Relaxed crystal structures

BaGe4O9 (P321), relaxed in HSE06:
{"group": "P321", "cell": {"a": 11.656, "c": 4.765}, "sites": [["Ba", "3e", 0.3315, 0, 0], ["Ge", "1a", 0, 0, 0], ["Ge", "2d", "1/3", "2/3", 0.0979], ["Ge", "3f", 0.8209, 0, 0.5], ["Ge", "6g", 0.1501, 0.6626, 0.5896], ["O", "3f", 0.519, 0, 0.5], ["O", "6g", 0.0642, 0.1514, 0.235], ["O", "6g", 0.1124, 0.7871, 0.6871], ["O", "6g", 0.1827, 0.588, 0.8707], ["O", "6g", 0.252, 0.5143, 0.3217]]}

BaSi4O9 (P321), relaxed in HSE06:
{"group": "P321", "cell": {"a": 11.258, "c": 4.495}, "sites": [["Ba", "3e", 0.334, 0, 0], ["Si", "1a", 0, 0, 0], ["Si", "2d", "1/3", "2/3", 0.9057], ["Si", "3f", 0.819, 0, 0.5], ["Si", "6g", 0.148, 0.6649, 0.4146], ["O", "3f", 0.5291, 0, 0.5], ["O", "6g", 0.0715, 0.1489, 0.7659], ["O", "6g", 0.1122, 0.7867, 0.3331], ["O", "6g", 0.1862, 0.6015, 0.1336], ["O", "6g", 0.2583, 0.74, 0.6787]]}

RaGe4O9 (P321), relaxed in HSE06:
{"group": "P321", "cell": {"a": 11.789, "c": 4.761}, "sites": [["Ra", "3e", 0.3332, 0, 0], ["Ge", "1a", 0, 0, 0], ["Ge", "2d", "1/3", "2/3", 0.095], ["Ge", "3f", 0.821, 0, 0.5], ["Ge", "6g", 0.15, 0.664, 0.5857], ["O", "3f", 0.5221, 0, 0.5], ["O", "6g", 0.0656, 0.1501, 0.2342], ["O", "6g", 0.1131, 0.7879, 0.6798], ["O", "6g", 0.1837, 0.5932, 0.8695], ["O", "6g", 0.2525, 0.5159, 0.3208]]}

BaSn4O9 (P321), relaxed in HSE06:
{"group": "P321", "cell": {"a": 12.133, "c": 5.304}, "sites": [["Ba", "3e", 0.3215, 0, 0], ["Sn", "1a", 0, 0, 0], ["Sn", "2d", "1/3", "2/3", 0.0557], ["Sn", "3f", 0.8294, 0, 0.5], ["Sn", "6g", 0.1669, 0.6716, 0.5788], ["O", "3f", 0.5231, 0, 0.5], ["O", "6g", 0.0449, 0.1487, 0.2438], ["O", "6g", 0.1163, 0.7935, 0.6955], ["O", "6g", 0.2002, 0.5497, 0.7819], ["O", "6g", 0.2548, 0.5049, 0.2573]]}
